Relaxed structures: Cmcm NiB(111) on Pmc21 AlGaN2(010) [wurtzite (10-10)]

4 cells of NiB(111) on 4 of AlGaN2(010), with [1-10] along [20-1]; the film is strained by +3.0% and −1.5% in the plane and −0.4% along its normal. The learned potential PET-MAD placed the film on the substrate, for up to three pairs of terminations. DFT then relaxed up to 6 Å on each side of the interface, with the rest of the substrate held and the rest of the film rigid, and the same atoms of each slab alone.

The interface (32 Al, 48 B, 32 Ga, 64 N and 48 Ni atoms), relaxed in r2SCAN+rVV10:
224
Lattice="6.2829 5.0877 0 -6.2829 5.0877 0 0 0 46.08" pbc="T T F"
N 0 1.965 6.906
N -3.141 7.053 6.906
N 0 7.053 6.906
N 3.142 7.053 6.906
Ga 0 0.17 7.12
Ga -3.142 5.258 7.12
Ga 0 5.258 7.12
Ga 3.141 5.258 7.12
Al -1.57 2.531 7.669
Al 1.572 2.531 7.669
Al -1.57 7.619 7.669
Al 1.572 7.619 7.669
N -4.712 4.422 7.775
N -1.57 4.422 7.775
N 1.571 4.422 7.775
N 4.713 4.422 7.775
N -1.571 1.895 9.51
N 1.57 1.895 9.51
N -1.571 6.983 9.51
N 1.57 6.983 9.51
Al -4.712 5.1 9.594
Al -1.571 5.1 9.594
Al 1.571 5.1 9.594
Al 4.712 5.1 9.594
Ga -0.001 2.53 10.438
N -3.142 4.499 10.42
N 0 4.499 10.42
N 3.141 4.499 10.42
Ga -3.142 7.618 10.438
Ga -0.001 7.618 10.438
Ga 3.141 7.618 10.438
N 0 9.587 10.42
Ga 0 0.002 12.278
N 0 1.963 12.307
Ga -3.142 5.09 12.278
Ga 0 5.09 12.278
Ga 3.142 5.09 12.278
N -3.142 7.051 12.307
N 0 7.051 12.307
N 3.142 7.051 12.307
Al -1.571 2.544 13.179
Al 1.571 2.544 13.179
N -4.712 4.433 13.216
N -1.571 4.433 13.216
N 1.571 4.433 13.216
N 4.712 4.433 13.216
Al -1.571 7.632 13.179
Al 1.571 7.632 13.179
N -1.571 1.889 14.944
N 1.571 1.889 14.944
N -1.571 6.976 14.944
N 1.571 6.977 14.944
Al -4.712 5.088 14.981
Al -1.571 5.088 14.981
Al 1.571 5.088 14.981
Al 4.712 5.088 14.981
Ga -3.142 2.546 15.882
Ga 0 2.546 15.882
Ga 3.142 2.546 15.882
N -3.142 4.507 15.853
N 0 4.507 15.853
N 3.142 4.507 15.853
Ga 0 7.634 15.882
N 0 9.595 15.853
Ga 0 0.002 17.713
N 0 1.963 17.742
Ga -3.142 5.09 17.713
Ga 0 5.09 17.713
Ga 3.142 5.09 17.713
N -3.142 7.051 17.742
N 0 7.051 17.742
N 3.142 7.051 17.742
Al -1.571 2.544 18.614
Al 1.571 2.544 18.614
Al -1.571 7.632 18.614
Al 1.571 7.632 18.614
N -4.712 4.433 18.651
N -1.571 4.433 18.651
N 1.571 4.433 18.651
N 4.712 4.433 18.651
N -1.571 1.889 20.379
N 1.571 1.889 20.379
Al -4.712 5.088 20.416
Al -1.571 5.088 20.416
Al 1.571 5.088 20.416
Al 4.712 5.088 20.416
N -1.571 6.976 20.379
N 1.571 6.977 20.379
Ga -3.142 2.546 21.317
Ga 0 2.546 21.317
Ga 3.142 2.546 21.317
N -3.142 4.507 21.288
N 0 4.507 21.288
N 3.142 4.507 21.288
Ga 0 7.634 21.317
N 0 9.595 21.288
Ga 0.002 0.007 23.138
Ga -0.012 5.1 23.128
Ga 3.144 5.095 23.144
N 0.005 1.962 23.165
Ga -3.147 5.091 23.154
N -3.143 7.052 23.178
N -0.005 7.055 23.174
N 3.146 7.055 23.179
Al -1.553 2.549 24.036
Al 1.567 2.54 24.047
Al -1.576 7.644 24.047
Al 1.566 7.651 24.035
N -4.725 4.447 24.084
N -1.563 4.439 24.083
N 1.553 4.432 24.053
N 4.719 4.444 24.08
N -1.519 1.881 25.807
N 1.544 1.879 25.822
Al 1.53 5.119 25.779
N -1.573 6.978 25.812
N 1.574 6.981 25.797
Al -4.745 5.063 25.89
Al -1.602 5.101 25.852
Al 4.773 5.08 25.855
N 3.113 4.447 26.558
N -3.152 4.496 26.643
Ga -3.112 2.581 26.668
N -0.003 4.532 26.736
Ga 0.007 2.523 26.825
Ga -3.148 7.456 26.82
Ga 0.006 7.648 26.786
N -0.009 9.564 26.776
B 3.012 4.646 27.931
B -0.041 4.926 28.174
Ni -3.343 4.501 28.683
B -4.568 6.158 28.772
B 3.206 7.391 28.787
Ni 1.362 3.19 28.941
Ni 0.39 9.637 28.899
Ni 4.386 5.786 28.978
Ni -0.174 6.864 28.97
B 0.072 1.539 29.168
Ni -1.228 3.151 29.224
B -1.474 5.297 29.191
Ni -2.836 6.966 29.214
B 1.571 7.834 29.213
Ni 1.896 5.71 29.255
B 3.254 4.002 29.442
B -4.457 4.049 30.442
B 0.288 2.747 30.607
B -1.305 6.539 30.566
B 3.465 5.271 30.691
Ni -1.52 8.697 30.749
Ni 0.012 4.881 30.812
Ni -4.703 6.205 30.825
Ni 3.136 7.457 30.83
Ni -2.546 4.868 31.094
Ni -0.965 1.083 31.212
Ni 2.172 3.623 31.244
Ni 0.599 7.433 31.214
B 0.303 9.586 31.231
B -1.276 3.213 31.339
B -2.821 7.026 31.344
B 1.872 5.751 31.374
B 0.545 0.632 32.596
B 3.713 3.195 32.606
B -1.032 4.479 32.582
B 2.118 7.021 32.63
Ni -4.434 4.083 32.696
Ni 0.271 2.805 32.764
Ni 3.42 5.361 32.787
Ni -1.298 6.615 32.76
Ni -2.3 2.779 33.166
Ni 0.841 5.322 33.166
Ni -3.871 6.594 33.166
Ni -0.73 9.138 33.166
B -1.005 1.116 33.319
B 2.136 3.66 33.319
B -2.576 4.932 33.319
B 0.566 7.476 33.319
B -0.77 2.361 34.59
B 2.371 4.904 34.59
B -2.341 6.176 34.59
B 0.801 8.72 34.59
Ni 0.526 0.695 34.742
Ni 3.668 3.239 34.742
Ni -1.045 4.511 34.742
Ni 2.097 7.054 34.742
Ni 1.094 3.216 35.169
Ni -3.618 4.488 35.169
Ni 4.236 5.76 35.169
Ni -0.476 7.032 35.169
B -2.333 2.831 35.292
B 0.808 5.375 35.292
B -3.904 6.646 35.292
B -0.763 9.19 35.292
B 2.623 2.809 36.583
B -2.089 4.081 36.583
B 5.765 5.353 36.583
B 1.053 6.625 36.583
Ni -0.83 2.393 36.685
Ni 2.312 4.937 36.685
Ni -2.401 6.209 36.685
Ni 0.741 8.753 36.685
Ni 1.354 1.107 37.079
Ni 4.495 3.651 37.079
Ni -0.217 4.923 37.079
Ni 2.924 7.466 37.079
B 1.063 3.285 37.321
B -3.649 4.557 37.321
B 4.205 5.829 37.321
B -0.508 7.101 37.321
Ni 2.593 2.824 38.705
Ni -2.12 4.096 38.705
Ni 5.734 5.367 38.705
Ni 1.022 6.639 38.705
B -1.846 1.969 38.758
B 1.295 4.513 38.758
B -3.417 5.785 38.758
B -0.275 8.329 38.758
Ni 0.058 2.796 39.003
Ni -4.654 4.068 39.003
Ni 3.2 5.34 39.003
Ni -1.512 6.612 39.003
B 1.248 1.143 39.187
B 4.39 3.686 39.187
B -0.322 4.958 39.187
B 2.819 7.502 39.187

The strained slab of Cmcm NiB(111) alone (48 B and 48 Ni atoms), relaxed in r2SCAN+rVV10:
96
Lattice="6.2829 5.0877 0 -6.2829 5.0877 0 0 0 24" pbc="T T F"
B 0.054 4.871 6.747
B -4.659 6.143 6.747
B 3.195 7.415 6.747
B -1.517 8.687 6.747
Ni 1.263 3.228 6.946
Ni -3.449 4.5 6.946
Ni 4.404 5.771 6.946
Ni -0.308 7.043 6.946
B 0.012 1.522 7.199
Ni -1.287 3.207 7.238
B 3.154 4.066 7.199
B -1.558 5.338 7.199
Ni 1.854 5.751 7.238
Ni -2.858 7.023 7.238
B 1.583 7.881 7.199
Ni 0.284 9.567 7.238
B 0.248 2.747 8.605
B -4.465 4.019 8.605
B 3.389 5.291 8.605
B -1.323 6.563 8.605
Ni -0.016 4.93 8.861
Ni -4.729 6.202 8.861
Ni 3.125 7.473 8.861
Ni -1.587 8.745 8.861
Ni -0.997 1.092 9.256
Ni 2.144 3.636 9.256
Ni -2.568 4.907 9.256
Ni 0.574 7.452 9.256
B -1.292 3.236 9.379
B 1.85 5.78 9.379
B -2.862 7.052 9.379
B 0.279 9.596 9.379
B 0.529 0.667 10.656
B 3.67 3.211 10.656
B -1.042 4.483 10.656
B 2.1 7.026 10.656
Ni 0.25 2.821 10.79
Ni -4.462 4.093 10.79
Ni 3.391 5.365 10.79
Ni -1.321 6.637 10.79
Ni -2.327 2.793 11.213
Ni 0.814 5.337 11.213
Ni -3.898 6.609 11.213
Ni -0.756 9.153 11.213
B -1.032 1.131 11.365
B 2.11 3.675 11.365
B -2.602 4.947 11.365
B 0.539 7.491 11.365
B -0.797 2.376 12.637
B 2.345 4.919 12.637
B -2.368 6.191 12.637
B 0.774 8.735 12.637
Ni 0.499 0.71 12.789
Ni 3.641 3.254 12.789
Ni -1.071 4.526 12.789
Ni 2.07 7.069 12.789
Ni 1.068 3.231 13.215
Ni -3.644 4.503 13.215
Ni 4.209 5.775 13.215
Ni -0.503 7.047 13.215
B -2.36 2.846 13.339
B 0.781 5.39 13.339
B -3.931 6.662 13.339
B -0.789 9.205 13.339
B 2.597 2.824 14.629
B -2.115 4.096 14.629
B 5.738 5.368 14.629
B 1.026 6.64 14.629
Ni -0.857 2.408 14.732
Ni 2.285 4.952 14.732
Ni -2.427 6.224 14.732
Ni 0.714 8.768 14.732
Ni 1.327 1.122 15.126
Ni 4.469 3.666 15.126
Ni -0.244 4.938 15.126
Ni 2.898 7.481 15.126
B 1.036 3.3 15.367
B -3.676 4.572 15.367
B 4.178 5.844 15.367
B -0.534 7.116 15.367
B -1.873 1.984 16.805
Ni 2.566 2.839 16.752
Ni -2.146 4.111 16.752
B 1.269 4.528 16.805
Ni 5.707 5.383 16.752
B -3.443 5.8 16.805
Ni 0.995 6.654 16.752
B -0.302 8.344 16.805
Ni 0.032 2.811 17.049
Ni -4.68 4.083 17.049
Ni 3.173 5.355 17.049
Ni -1.539 6.627 17.049
B 1.222 1.157 17.234
B 4.363 3.701 17.234
B -0.349 4.973 17.234
B 2.792 7.517 17.234
